Relaxed structures from a DFT study of K at the Σ5 (310)[001] symmetric tilt grain boundary in fcc Au

They can include metastable forms and reference structures, such as a clean host or a free molecule. Learned potentials proposed many of the starting structures, and made any amorphous part.

A periodic cell (Au107K), relaxed in r2SCAN:
108
Lattice="12.3734 0 0 0 12.3734 0 0 0 12.3734" pbc="T T T"
K 8.249 0.001 0.001
Au 12.323 0.001 0
Au 2.063 2.044 -0.001
Au 6.121 2.13 0.002
Au 10.377 2.131 0.002
Au 0.04 4.163 0
Au 4.086 4.164 0.002
Au 2.062 6.187 0
Au 6.201 6.188 0
Au 10.294 6.185 -0.001
Au 4.084 8.21 -0.001
Au 8.25 8.29 0.002
Au 6.121 10.243 -0.001
Au 2.061 10.328 0.001
Au 4.173 12.372 0
Au 2.063 0 2.049
Au 8.248 6.186 2.049
Au 6.122 0.001 2.131
Au 10.379 0.002 2.129
Au 0.015 2.069 2.071
Au 4.11 2.07 2.072
Au 8.251 2.133 2.132
Au 2.061 4.125 2.069
Au 6.18 4.141 2.071
Au 10.319 4.14 2.071
Au 0 6.186 2.069
Au 4.124 6.187 2.071
Au 2.061 8.248 2.069
Au 6.178 8.234 2.07
Au 10.319 8.232 2.071
Au 8.25 10.242 2.129
Au 0.014 10.304 2.071
Au 4.109 10.303 2.071
Au 8.248 0.001 4.075
Au 2.061 2.071 4.125
Au 6.178 2.071 4.142
Au 10.32 2.07 4.141
Au 0.003 4.127 4.127
Au 4.121 4.126 4.126
Au 2.062 6.187 4.128
Au 6.179 6.186 4.125
Au 10.32 6.187 4.125
Au 0.002 8.246 4.127
Au 4.122 8.246 4.126
Au 2.062 10.303 4.125
Au 6.178 10.303 4.14
Au 10.319 10.302 4.14
Au 4.087 0 4.163
Au 8.251 4.165 4.166
Au 8.248 8.209 4.163
Au 0.039 12.372 4.163
Au 2.062 0 6.187
Au 6.201 -0.001 6.188
Au 10.296 0 6.186
Au 8.249 2.046 6.188
Au 0 2.07 6.187
Au 4.124 2.07 6.187
Au 2.062 4.128 6.187
Au 6.178 4.125 6.187
Au 10.319 4.125 6.187
Au 0.003 6.186 6.187
Au 4.121 6.187 6.186
Au 8.248 6.187 6.187
Au 2.061 8.245 6.187
Au 6.178 8.248 6.186
Au 10.319 8.247 6.187
Au 0 10.302 6.187
Au 4.124 10.303 6.186
Au 8.248 10.327 6.187
Au 0.037 -0.001 8.211
Au 4.085 0 8.212
Au 2.062 2.07 8.249
Au 6.178 2.071 8.234
Au 10.319 2.07 8.234
Au 0.002 4.126 8.247
Au 4.122 4.127 8.246
Au 8.248 4.165 8.211
Au 2.062 6.187 8.245
Au 6.177 6.186 8.249
Au 10.318 6.187 8.249
Au 0.004 8.246 8.247
Au 4.121 8.246 8.247
Au 8.247 8.209 8.208
Au 2.063 10.302 8.249
Au 6.178 10.303 8.234
Au 10.32 10.302 8.232
Au 8.25 -0.001 8.298
Au 8.247 2.13 10.245
Au 8.247 10.241 10.242
Au 6.12 12.371 10.246
Au 10.374 12.372 10.242
Au 2.06 0 10.325
Au 0.015 2.07 10.302
Au 4.11 2.069 10.303
Au 2.062 4.125 10.304
Au 6.178 4.14 10.303
Au 10.318 4.139 10.303
Au -0.001 6.185 10.302
Au 4.123 6.186 10.304
Au 8.248 6.189 10.325
Au 2.062 8.248 10.304
Au 6.178 8.234 10.302
Au 10.317 8.232 10.301
Au 0.013 10.303 10.302
Au 4.109 10.304 10.303
Au 8.246 4.083 12.372
Au 0.037 8.209 12.371
Au 10.376 10.242 12.372

A periodic cell (Au108K), relaxed in r2SCAN:
109
Lattice="12.3734 0 0 0 12.3734 0 0 0 12.3734" pbc="T T T"
Au 0.075 0.078 0.074
Au 4.045 0.076 0.071
Au 0.079 4.048 0.079
Au 4.04 4.04 0.076
K 2.061 2.062 2.061
Au 4.778 2.054 2.064
Au 8.248 2.063 2.061
Au 11.718 2.069 2.058
Au 6.292 4.278 2.062
Au 10.197 4.285 2.064
Au 2.057 4.785 2.067
Au 4.275 6.304 2.061
Au 8.244 6.266 2.063
Au 12.219 6.309 2.065
Au 2.061 8.249 2.061
Au 6.266 8.249 2.062
Au 10.229 8.249 2.06
Au 4.276 10.19 2.057
Au 8.251 10.232 2.058
Au 12.22 10.194 2.06
Au 2.064 11.713 2.055
Au 6.299 12.213 2.057
Au 10.202 12.22 2.059
Au 0.081 0.084 4.046
Au 4.043 0.077 4.043
Au 4.046 4.047 4.047
Au 0.076 4.049 4.051
Au 8.25 4.148 4.148
Au 4.148 8.25 4.148
Au 12.352 8.253 4.149
Au 8.249 12.354 4.143
Au 6.19 6.191 4.169
Au 10.309 6.194 4.174
Au 8.249 8.252 4.167
Au 6.188 10.31 4.17
Au 10.309 10.311 4.171
Au 6.298 2.065 4.277
Au 10.201 2.061 4.277
Au 2.063 6.307 4.279
Au 2.063 10.198 4.273
Au 2.064 2.068 4.78
Au 6.191 4.173 6.19
Au 10.309 4.173 6.192
Au 4.173 6.193 6.189
Au 8.249 6.202 6.199
Au 12.326 6.193 6.193
Au 6.201 8.249 6.199
Au 10.296 8.251 6.201
Au 4.17 10.309 6.187
Au 8.248 10.299 6.197
Au 12.326 10.307 6.189
Au 6.189 12.329 6.188
Au 10.307 12.328 6.189
Au 4.279 2.067 6.3
Au 8.247 2.062 6.264
Au 12.221 2.066 6.3
Au 2.064 4.284 6.299
Au 2.06 8.251 6.265
Au 2.059 12.218 6.293
Au 2.061 2.063 8.247
Au 6.264 2.062 8.249
Au 10.231 2.063 8.246
Au 4.146 4.149 8.249
Au 8.247 4.171 8.247
Au 6.199 6.2 8.248
Au 10.297 6.201 8.249
Au 2.061 6.268 8.248
Au 4.167 8.249 8.245
Au 8.248 8.25 8.247
Au 2.061 10.231 8.247
Au 6.198 10.298 8.246
Au 10.296 10.299 8.247
Au 8.248 12.328 8.248
Au 4.143 12.351 8.243
Au 12.349 12.351 8.246
Au 12.352 4.149 8.252
Au 12.328 8.25 8.251
Au 4.274 2.06 10.195
Au 8.248 2.063 10.232
Au 12.216 2.06 10.195
Au 2.063 4.281 10.202
Au 2.062 8.247 10.23
Au 2.058 12.214 10.195
Au 6.188 4.171 10.306
Au 10.305 4.171 10.307
Au 4.169 6.192 10.306
Au 8.247 6.2 10.297
Au 12.325 6.189 10.309
Au 6.199 8.248 10.294
Au 10.295 8.25 10.296
Au 4.169 10.305 10.302
Au 8.246 10.298 10.296
Au 12.323 10.306 10.306
Au 6.186 12.327 10.304
Au 10.304 12.326 10.305
Au 2.058 2.057 11.715
Au 6.294 2.064 12.218
Au 10.198 2.061 12.218
Au 2.059 6.301 12.223
Au 2.059 10.192 12.216
Au 6.186 6.188 12.324
Au 10.307 6.189 12.325
Au 4.143 8.246 12.347
Au 8.246 8.247 12.328
Au 12.348 8.248 12.346
Au 6.186 10.305 12.321
Au 10.305 10.307 12.326
Au 8.245 12.351 12.347
Au 8.246 4.146 12.352

A periodic cell (Au73K), relaxed in r2SCAN with the first 13 atoms held:
74
Lattice="4.1245 6.5214 0 -4.1245 6.5214 0 0 0 24.7819" pbc="T T T"
Au 1.026 4.708 0.21
Au -3.099 6.746 0.444
Au -0.873 2.308 0.667
Au -1.187 8.827 0.663
Au 1.033 7.198 1.321
Au -1.129 5.269 1.932
Au 3.186 5.262 1.931
Au -1.05 7.106 22.863
Au 3.113 7.107 22.861
Au 1.032 2.493 23.344
Au 1.032 8.75 23.654
Au -1.59 4.627 24.039
Au -0.486 11.145 24.031
Au 1.03 9.781 2.403
Au 1.037 3.176 2.577
Au -1.054 7.773 3.243
Au 3.12 7.768 3.244
Au -3.096 5.822 3.834
Au 1.034 5.802 3.84
Au -1.052 3.839 4.447
Au -1.008 10.362 4.463
Au 1.026 8.409 5.135
Au 1.038 1.878 5.153
Au -1.028 6.42 5.78
Au 3.091 6.431 5.787
Au 1.023 4.463 6.397
Au 1.043 10.978 6.415
Au -1.032 2.497 7.055
Au -1.029 9.002 7.099
Au 0.993 7.05 7.745
Au -3.055 7.051 7.744
Au 3.095 5.069 8.29
Au -1.033 5.104 8.364
Au 1.01 3.157 8.986
Au 1.052 9.663 9.005
Au 3.093 7.541 9.558
Au -1.026 7.646 9.78
Au -3.038 5.715 10.433
Au 0.977 5.713 10.441
Au -1.033 10.444 10.828
Au -1.034 3.877 10.976
Au 0.765 1.745 11.442
Au 1.312 8.251 11.464
Au -1.032 8.508 12.722
Au 0.903 4.022 13.001
K 3.11 6.238 13.02
Au 1.172 10.543 13.008
Au -1.024 5.943 13.669
Au 1.016 8.009 14.444
Au -3.066 8.02 14.466
Au -1.02 3.368 14.999
Au -1.024 10.104 15.01
Au -3.081 5.393 15.59
Au 1.033 5.389 15.582
Au 3.097 7.307 16.247
Au -1.026 7.292 16.35
Au 1.04 2.779 16.998
Au 1.032 9.299 16.954
Au -1.017 4.682 17.625
Au -1.039 11.254 17.576
Au -3.099 6.632 18.225
Au 1.041 6.657 18.227
Au -1.045 2.077 18.926
Au -1.014 8.597 18.905
Au 1.02 10.499 19.505
Au 1.045 4.019 19.588
Au -0.963 5.962 20.184
Au 3.036 5.968 20.163
Au -3.089 7.942 20.76
Au 1.034 7.9 20.916
Au -1.064 3.308 21.585
Au -0.995 9.82 21.569
Au -3.097 5.366 21.887
Au 1.037 5.246 22.239

A periodic cell (Au73K), relaxed in r2SCAN with the first 13 atoms held:
74
Lattice="4.1245 6.5214 0 -4.1245 6.5214 0 0 0 24.7819" pbc="T T T"
Au 1.026 4.708 0.21
Au -3.099 6.746 0.444
Au -0.873 2.308 0.667
Au -1.187 8.827 0.663
Au 1.033 7.198 1.321
Au -1.129 5.269 1.932
Au 3.186 5.262 1.931
Au -1.05 7.106 22.863
Au 3.113 7.107 22.861
Au 1.032 2.493 23.344
Au 1.032 8.75 23.654
Au -1.59 4.627 24.039
Au -0.486 11.145 24.031
Au 1.029 9.801 2.393
Au 1.031 3.215 2.578
Au -1.053 7.819 3.245
Au 3.113 7.818 3.246
Au -3.097 5.902 3.813
Au 1.027 5.876 3.857
Au -1.048 3.935 4.458
Au -1.021 10.458 4.462
Au 1.027 1.992 5.149
Au 1.027 8.523 5.122
Au -1.023 6.553 5.806
Au 3.076 6.551 5.807
Au 1.024 4.641 6.445
Au 1.027 11.12 6.406
Au -1.034 2.697 7.048
Au -1.042 9.223 7.049
Au -3.101 7.201 7.67
Au 1.024 7.224 7.787
Au -1.042 5.312 8.424
Au 3.086 5.309 8.428
Au 1.021 3.489 9.03
Au 1.021 9.781 9.03
Au -1.089 7.924 9.568
Au 3.136 7.922 9.573
Au -3.103 5.839 10.355
Au -1.117 3.957 10.953
K 1.018 6.224 11.016
Au -0.964 10.483 10.959
Au 1.025 1.855 11.359
Au -0.712 8.304 12.585
Au 2.754 8.298 12.575
Au 1.027 10.56 12.934
Au 1.029 3.913 13.153
Au -1.047 5.759 13.645
Au 3.1 5.761 13.642
Au -3.101 7.669 14.239
Au 1.026 7.596 14.52
Au -1.063 3.187 15.013
Au -1.007 9.713 15.019
Au -3.096 5.129 15.652
Au 1.025 5.082 15.714
Au -1.09 7.099 16.311
Au 3.143 7.098 16.31
Au 1.026 2.515 16.945
Au 1.029 9.065 16.97
Au -1.033 4.5 17.615
Au -1.038 11.023 17.614
Au 1.028 6.487 18.229
Au -3.098 6.449 18.276
Au -1.043 1.92 18.921
Au -1.026 8.443 18.916
Au 1.029 10.355 19.527
Au 1.026 3.888 19.575
Au -0.962 5.848 20.18
Au 3.017 5.847 20.179
Au -3.094 7.865 20.779
Au 1.028 7.808 20.914
Au -1.072 3.247 21.578
Au -0.996 9.768 21.571
Au -3.096 5.313 21.884
Au 1.032 5.218 22.244

A periodic cell (Au73K), relaxed in r2SCAN with the first 13 atoms held:
74
Lattice="4.1245 6.5214 0 -4.1245 6.5214 0 0 0 24.7819" pbc="T T T"
Au 1.026 4.708 0.21
Au -3.099 6.746 0.444
Au -0.873 2.308 0.667
Au -1.187 8.827 0.663
Au 1.033 7.198 1.321
Au -1.129 5.269 1.932
Au 3.186 5.262 1.931
Au -1.05 7.106 22.863
Au 3.113 7.107 22.861
Au 1.032 2.493 23.344
Au 1.032 8.75 23.654
Au -1.59 4.627 24.039
Au -0.486 11.145 24.031
Au 1.03 9.795 2.402
Au 1.031 3.222 2.578
Au -1.051 7.821 3.246
Au 3.113 7.818 3.246
Au -3.095 5.898 3.825
Au 1.029 5.878 3.848
Au -1.06 3.936 4.46
Au -1.004 10.457 4.46
Au 1.03 1.98 5.144
Au 1.03 8.532 5.135
Au -1.043 6.551 5.807
Au 3.104 6.55 5.806
Au 1.029 4.595 6.4
Au 1.03 11.161 6.452
Au -1.039 2.698 7.048
Au -1.028 9.221 7.052
Au 1.028 7.198 7.667
Au -3.095 7.221 7.791
Au -1.037 5.311 8.43
Au 3.092 5.312 8.427
Au 1.027 3.266 9.019
Au 1.027 10.009 9.04
Au -0.98 7.923 9.574
Au 3.038 7.921 9.567
Au 1.027 5.836 10.359
Au -0.954 3.952 10.954
K -3.096 6.221 11.023
Au -1.113 10.477 10.954
Au 1.031 8.372 11.366
Au -0.704 1.78 12.584
Au -1.364 8.301 12.583
Au 1.03 4.042 12.929
Au 1.034 10.432 13.166
Au -1.024 5.762 13.648
Au 3.085 5.759 13.644
Au 1.029 7.667 14.243
Au -3.094 7.606 14.526
Au -0.991 3.193 15.021
Au -1.071 9.713 15.018
Au 1.03 5.13 15.646
Au -3.092 5.091 15.727
Au -0.99 7.1 16.316
Au 3.05 7.098 16.311
Au 1.032 9.036 16.908
Au 1.031 2.542 17.008
Au -1.014 4.502 17.619
Au -1.049 11.021 17.613
Au -3.094 6.461 18.256
Au 1.032 6.475 18.255
Au -1.053 1.922 18.919
Au -1.011 8.443 18.922
Au 1.031 10.356 19.503
Au 1.03 3.886 19.601
Au -0.967 5.849 20.184
Au 3.028 5.846 20.178
Au -3.095 7.855 20.774
Au 1.033 7.811 20.919
Au -1.072 3.246 21.578
Au -0.993 9.763 21.571
Au -3.095 5.303 21.881
Au 1.033 5.216 22.244

A periodic cell (Au73K), relaxed in r2SCAN with the first 13 atoms held:
74
Lattice="4.1245 6.5214 0 -4.1245 6.5214 0 0 0 24.7819" pbc="T T T"
Au 1.026 4.708 0.21
Au -3.099 6.746 0.444
Au -0.873 2.308 0.667
Au -1.187 8.827 0.663
Au 1.033 7.198 1.321
Au -1.129 5.269 1.932
Au 3.186 5.262 1.931
Au -1.05 7.106 22.863
Au 3.113 7.107 22.861
Au 1.032 2.493 23.344
Au 1.032 8.75 23.654
Au -1.59 4.627 24.039
Au -0.486 11.145 24.031
Au 1.031 9.786 2.413
Au 1.032 3.194 2.569
Au -1.033 7.785 3.236
Au 3.097 7.783 3.235
Au -3.094 5.83 3.828
Au 1.03 5.812 3.833
Au -1.074 3.858 4.473
Au -0.99 10.378 4.476
Au 1.029 1.893 5.079
Au 1.031 8.451 5.168
Au -1.008 6.458 5.761
Au 3.066 6.457 5.761
Au 1.03 4.475 6.345
Au 1.029 10.956 6.518
Au -1.016 2.562 7.131
Au -1.053 9.081 7.134
Au -3.097 7.015 7.565
Au 1.027 7.247 7.74
Au -0.931 5.217 8.344
Au 2.99 5.215 8.344
Au 1.029 3.368 8.97
Au -0.664 1.104 9.631
K 1.023 9.828 9.623
Au -1.427 7.614 9.651
Au 1.02 6.588 10.482
Au 2.826 4.647 11.183
Au -0.802 4.668 11.191
Au 1.009 2.475 11.517
Au -3.124 6.243 11.469
Au -0.496 8.393 12.172
Au 2.527 8.367 12.164
Au 1.035 10.53 13.052
Au 1.015 4.437 13.349
Au -1.19 6.098 13.68
Au 3.23 6.085 13.684
Au -3.111 8.084 14.213
Au 1.024 7.857 14.432
Au -1.02 9.883 14.937
Au -1.057 3.365 14.956
Au -3.1 5.312 15.679
Au 1.025 5.409 15.842
Au -1.101 7.306 16.286
Au 3.149 7.302 16.292
Au 1.027 2.732 16.924
Au 1.025 9.214 16.944
Au -1.05 4.655 17.611
Au -1.022 11.172 17.606
Au -3.098 6.603 18.257
Au 1.028 6.666 18.315
Au -1.029 2.046 18.906
Au -1.041 8.564 18.904
Au 1.028 10.451 19.509
Au 1.027 3.991 19.561
Au -0.978 5.933 20.188
Au 3.035 5.93 20.183
Au -3.096 7.93 20.771
Au 1.03 7.886 20.934
Au -1.063 3.292 21.575
Au -1.002 9.812 21.567
Au -3.095 5.352 21.89
Au 1.033 5.237 22.238

A periodic cell (Au73K), relaxed in r2SCAN with the first 13 atoms held:
74
Lattice="4.1245 6.5214 0 -4.1245 6.5214 0 0 0 24.7819" pbc="T T T"
Au 1.026 4.708 0.21
Au -3.099 6.746 0.444
Au -0.873 2.308 0.667
Au -1.187 8.827 0.663
Au 1.033 7.198 1.321
Au -1.129 5.269 1.932
Au 3.186 5.262 1.931
Au -1.05 7.106 22.863
Au 3.113 7.107 22.861
Au 1.032 2.493 23.344
Au 1.032 8.75 23.654
Au -1.59 4.627 24.039
Au -0.486 11.145 24.031
Au 1.03 9.787 2.383
Au 1.033 3.196 2.579
Au -1.086 7.777 3.227
Au 3.15 7.775 3.224
Au -3.095 5.823 3.829
Au 1.029 5.812 3.844
Au -1.029 3.858 4.47
Au -1.036 10.381 4.472
Au 1.03 8.441 5.032
Au 1.028 1.931 5.171
Au -1.054 6.465 5.754
Au 3.108 6.465 5.753
Au 1.028 10.992 6.358
Au 1.026 4.449 6.505
Au -1.053 2.568 7.132
Au -1.019 9.093 7.133
Au 1.025 7.039 7.546
Au -3.101 7.252 7.72
Au -1.136 5.222 8.339
Au 3.188 5.222 8.339
Au 1.027 9.898 8.985
K 1.021 3.301 9.621
Au -0.659 7.627 9.625
Au 2.688 7.613 9.645
Au -3.103 6.571 10.448
Au -1.303 4.635 11.186
Au -0.801 11.185 11.192
Au 0.996 6.232 11.476
Au 1.007 8.982 11.523
Au -0.493 1.835 12.165
Au -1.604 8.332 12.159
Au 1.031 3.981 13.036
Au 1.011 10.938 13.355
Au -0.897 6.058 13.69
Au 2.931 6.074 13.684
Au 1.012 8.059 14.211
Au -3.103 7.838 14.437
Au -1.012 3.335 14.935
Au -1.07 9.86 14.949
Au 1.022 5.284 15.674
Au -3.095 5.382 15.848
Au -0.983 7.278 16.295
Au 3.031 7.28 16.287
Au 1.028 9.226 16.89
Au 1.024 2.664 16.982
Au -1.001 4.625 17.61
Au -1.07 11.149 17.605
Au 1.028 6.612 18.25
Au -3.098 6.605 18.325
Au -1.06 2.018 18.91
Au -1.011 8.543 18.91
Au 1.028 10.448 19.479
Au 1.028 3.962 19.583
Au -0.956 5.918 20.189
Au 3.013 5.916 20.186
Au -3.097 7.923 20.792
Au 1.03 7.879 20.92
Au -1.072 3.285 21.574
Au -0.992 9.804 21.568
Au -3.095 5.336 21.877
Au 1.033 5.237 22.245

A periodic cell (Au73K), relaxed in r2SCAN with the first 13 atoms held:
74
Lattice="4.1245 6.5214 0 -4.1245 6.5214 0 0 0 24.7819" pbc="T T T"
Au 1.026 4.708 0.21
Au -3.099 6.746 0.444
Au -0.873 2.308 0.667
Au -1.187 8.827 0.663
Au 1.033 7.198 1.321
Au -1.129 5.269 1.932
Au 3.186 5.262 1.931
Au -1.05 7.106 22.863
Au 3.113 7.107 22.861
Au 1.032 2.493 23.344
Au 1.032 8.75 23.654
Au -1.59 4.627 24.039
Au -0.486 11.145 24.031
Au 1.029 9.791 2.407
Au 1.037 3.212 2.582
Au -1.052 7.819 3.239
Au 3.12 7.816 3.238
Au -3.093 5.887 3.815
Au 1.033 5.863 3.839
Au -1.051 3.92 4.458
Au -1.008 10.445 4.473
Au 1.034 8.51 5.137
Au 1.037 1.97 5.156
Au -1.023 6.55 5.777
Au 3.096 6.552 5.777
Au 1.032 4.606 6.403
Au 1.041 11.13 6.413
Au -1.026 2.659 7.058
Au -1.026 9.165 7.075
Au 1.021 7.217 7.749
Au -3.071 7.218 7.758
Au -1.027 5.315 8.35
Au 3.101 5.309 8.325
Au 1.049 3.337 8.958
Au 1.027 9.848 8.966
Au 3.101 7.855 9.622
Au -1.018 7.864 9.765
Au -3.074 5.98 10.431
Au 1.03 5.979 10.429
Au -1.022 10.573 10.791
Au -1.023 4.022 10.854
Au 0.862 2.155 11.551
Au 1.227 8.671 11.561
Au 3.111 6.872 12.447
Au -1.016 6.167 12.476
Au 1.471 4.701 13.035
Au -1.021 8.858 12.99
Au 0.624 11.216 13.041
K -1.009 3.229 14.242
Au -2.988 7.322 14.213
Au 0.961 7.339 14.218
Au -1.018 9.948 15.351
Au -3.063 5.139 15.821
Au 1.028 5.141 15.803
Au 3.118 7.126 16.126
Au -1.019 7.104 16.245
Au 1.119 8.993 16.849
Au 0.986 2.473 16.884
Au -1.005 4.451 17.584
Au -1.037 11.093 17.807
Au -3.058 6.494 18.289
Au 1.015 6.528 18.262
Au -1.022 1.886 18.861
Au -1.017 8.45 18.917
Au 1.081 10.328 19.49
Au 1 3.872 19.581
Au -0.961 5.85 20.19
Au 2.999 5.878 20.24
Au -3.099 7.857 20.787
Au 1.023 7.83 20.918
Au -1.066 3.239 21.575
Au -0.998 9.771 21.565
Au -3.092 5.287 21.872
Au 1.015 5.218 22.254

A periodic cell (Au73K), relaxed in r2SCAN with the first 13 atoms held:
74
Lattice="4.1245 6.5214 0 -4.1245 6.5214 0 0 0 24.7819" pbc="T T T"
Au 1.026 4.708 0.21
Au -3.099 6.746 0.444
Au -0.873 2.308 0.667
Au -1.187 8.827 0.663
Au 1.033 7.198 1.321
Au -1.129 5.269 1.932
Au 3.186 5.262 1.931
Au -1.05 7.106 22.863
Au 3.113 7.107 22.861
Au 1.032 2.493 23.344
Au 1.032 8.75 23.654
Au -1.59 4.627 24.039
Au -0.486 11.145 24.031
Au 1.023 9.775 2.398
Au 1.022 3.171 2.567
Au -1.067 7.76 3.235
Au 3.097 7.762 3.244
Au -3.119 5.807 3.839
Au 1.029 5.776 3.829
Au -1.094 3.812 4.445
Au -1.02 10.341 4.464
Au 1.002 1.88 5.12
Au 1.009 8.381 5.158
Au -1.04 6.372 5.732
Au 3.04 6.418 5.788
Au 0.985 4.425 6.388
Au 0.985 10.921 6.432
Au -1.068 2.446 7.15
Au -1.065 8.954 7.064
Au -3.14 7.024 7.637
Au 0.993 7.027 7.764
Au -1.143 5.027 8.277
Au 3.075 5.079 8.292
Au 1.069 3.185 9.021
Au 0.871 9.613 9.114
Au -1.221 7.523 9.582
K 3.242 7.543 10.044
Au 0.872 5.699 10.298
Au -1.255 4.008 10.828
Au -0.794 10.963 11.039
Au -2.771 6.165 11.561
Au 0.471 8.152 11.666
Au -2.421 8.816 11.715
Au -0.943 2.159 12.76
Au 0.95 4.603 12.879
Au 1.052 10.491 13.143
Au 3.256 6.043 13.578
Au -0.997 6.309 13.674
Au 1.077 7.999 14.422
Au -2.98 8.086 14.404
Au -1.027 10.004 14.944
Au -0.917 3.629 15.098
Au -3.04 5.43 15.646
Au 1.15 5.459 15.618
Au -0.97 7.402 16.334
Au 3.181 7.386 16.281
Au 1.1 9.336 16.932
Au 1.093 2.828 16.983
Au -0.956 4.784 17.646
Au -0.98 11.27 17.59
Au -3.045 6.682 18.237
Au 1.091 6.713 18.241
Au -0.994 2.116 18.903
Au -0.97 8.637 18.926
Au 1.074 10.531 19.493
Au 1.078 4.048 19.59
Au -0.929 5.993 20.2
Au 3.063 5.995 20.168
Au -3.068 7.962 20.763
Au 1.063 7.927 20.918
Au -1.044 3.32 21.573
Au -0.977 9.834 21.576
Au -3.087 5.375 21.888
Au 1.05 5.253 22.244

A periodic cell (Au73K), relaxed in r2SCAN with the first 13 atoms held:
74
Lattice="4.1245 6.5214 0 -4.1245 6.5214 0 0 0 24.7819" pbc="T T T"
Au 1.026 4.708 0.21
Au -3.099 6.746 0.444
Au -0.873 2.308 0.667
Au -1.187 8.827 0.663
Au 1.033 7.198 1.321
Au -1.129 5.269 1.932
Au 3.186 5.262 1.931
Au -1.05 7.106 22.863
Au 3.113 7.107 22.861
Au 1.032 2.493 23.344
Au 1.032 8.75 23.654
Au -1.59 4.627 24.039
Au -0.486 11.145 24.031
Au 1.031 9.78 2.409
Au 1.035 3.179 2.58
Au 3.119 7.775 3.245
Au -1.052 7.777 3.251
Au -3.084 5.827 3.84
Au 1.017 5.808 3.85
Au -1.051 3.862 4.461
Au -1.011 10.37 4.462
Au 1.018 8.43 5.147
Au 1.05 1.895 5.161
Au 3.091 6.424 5.759
Au -1.024 6.454 5.818
Au 1.047 4.475 6.431
Au 1.018 10.991 6.442
Au -1.027 2.539 7.005
Au -1.032 9.018 7.173
Au -3.076 7.076 7.736
Au 1.02 7.086 7.742
Au -1.03 5.135 8.348
Au 3.097 5.078 8.337
Au 0.974 3.266 9.116
Au 1.095 9.779 9.124
Au 3.102 7.774 9.481
K -1.028 7.591 10.08
Au -3.355 5.847 10.498
Au 1.302 5.851 10.493
Au -1.03 10.38 10.991
Au -1.026 4.4 11.146
Au 0.516 1.948 11.655
Au 1.567 8.462 11.657
Au 3.103 6.345 12.826
Au -1.024 8.539 12.953
Au 1.155 4.286 13.057
Au 0.914 10.793 13.063
Au -1.031 5.93 13.63
Au -3.284 7.836 14.346
Au 1.236 7.838 14.345
Au -1.019 3.375 14.854
Au -1.033 10.207 15.107
Au -3.019 5.379 15.685
Au 0.963 5.384 15.683
Au -1.031 7.387 16.196
Au 3.102 7.271 16.325
Au 1.022 2.737 16.898
Au 1.045 9.261 16.868
Au -1.019 4.654 17.61
Au -1.05 11.246 17.665
Au -3.063 6.641 18.235
Au 1.001 6.68 18.235
Au -1.04 2.061 18.918
Au -1.027 8.592 18.865
Au 1.028 10.472 19.481
Au 1.024 3.999 19.567
Au -0.97 5.956 20.172
Au 3.016 5.967 20.191
Au -3.087 7.933 20.762
Au 1.015 7.902 20.912
Au -1.068 3.297 21.578
Au -1.007 9.822 21.555
Au -3.097 5.347 21.878
Au 1.024 5.243 22.239

A periodic cell (Au73K), relaxed in r2SCAN with the first 13 atoms held:
74
Lattice="4.1245 6.5214 0 -4.1245 6.5214 0 0 0 24.7819" pbc="T T T"
Au 1.026 4.708 0.21
Au -3.099 6.746 0.444
Au -0.873 2.308 0.667
Au -1.187 8.827 0.663
Au 1.033 7.198 1.321
Au -1.129 5.269 1.932
Au 3.186 5.262 1.931
Au -1.05 7.106 22.863
Au 3.113 7.107 22.861
Au 1.032 2.493 23.344
Au 1.032 8.75 23.654
Au -1.59 4.627 24.039
Au -0.486 11.145 24.031
Au 1.015 9.812 2.386
Au 1.008 3.253 2.583
Au -1.089 7.871 3.236
Au 3.079 7.866 3.243
Au 0.982 5.938 3.83
Au -3.125 5.966 3.789
Au -1.119 4.004 4.467
Au -1.063 10.535 4.466
Au 0.96 8.622 5.119
Au 0.958 2.079 5.153
Au -1.119 6.68 5.78
Au 3.006 6.668 5.784
Au 0.932 4.763 6.369
Au 0.932 11.267 6.404
Au -1.144 2.813 7.075
Au -1.136 9.34 7.065
Au -3.252 7.407 7.74
Au 0.919 7.413 7.714
Au -1.203 5.496 8.336
Au 2.982 5.475 8.363
Au 0.877 3.617 8.899
Au 0.946 10.022 9.023
Au -1.203 8.058 9.632
Au 2.861 8.124 9.724
Au 0.818 6.276 10.317
Au -3.261 6.182 10.389
Au -1.089 10.572 10.81
Au -1.151 4.5 10.944
Au 0.823 2.371 11.357
Au 2.849 6.49 12.152
Au -0.394 8.156 12.31
Au 2.413 9.06 12.655
Au 0.597 11.098 12.972
Au 1.694 4.224 13.23
Au -0.852 5.327 13.63
K -3.083 7.57 13.978
Au 1.213 7.257 14.365
Au -0.705 9.462 14.957
Au -1.019 3.025 15.266
Au -3.006 5.025 15.715
Au 1.128 4.877 15.797
Au -0.939 6.901 16.255
Au 3.172 6.913 16.365
Au 1.165 2.326 16.961
Au 1.076 8.814 17.014
Au -0.934 10.847 17.585
Au -0.961 4.379 17.727
Au -3.019 6.337 18.271
Au 1.087 6.311 18.313
Au -0.968 8.306 18.932
Au -0.983 1.817 18.95
Au 1.062 10.244 19.534
Au 1.11 3.781 19.621
Au -0.928 5.756 20.234
Au 3.086 5.752 20.175
Au -3.059 7.783 20.794
Au 1.069 7.732 20.926
Au -1.048 3.2 21.591
Au -0.963 9.707 21.587
Au -3.084 5.247 21.889
Au 1.064 5.193 22.265
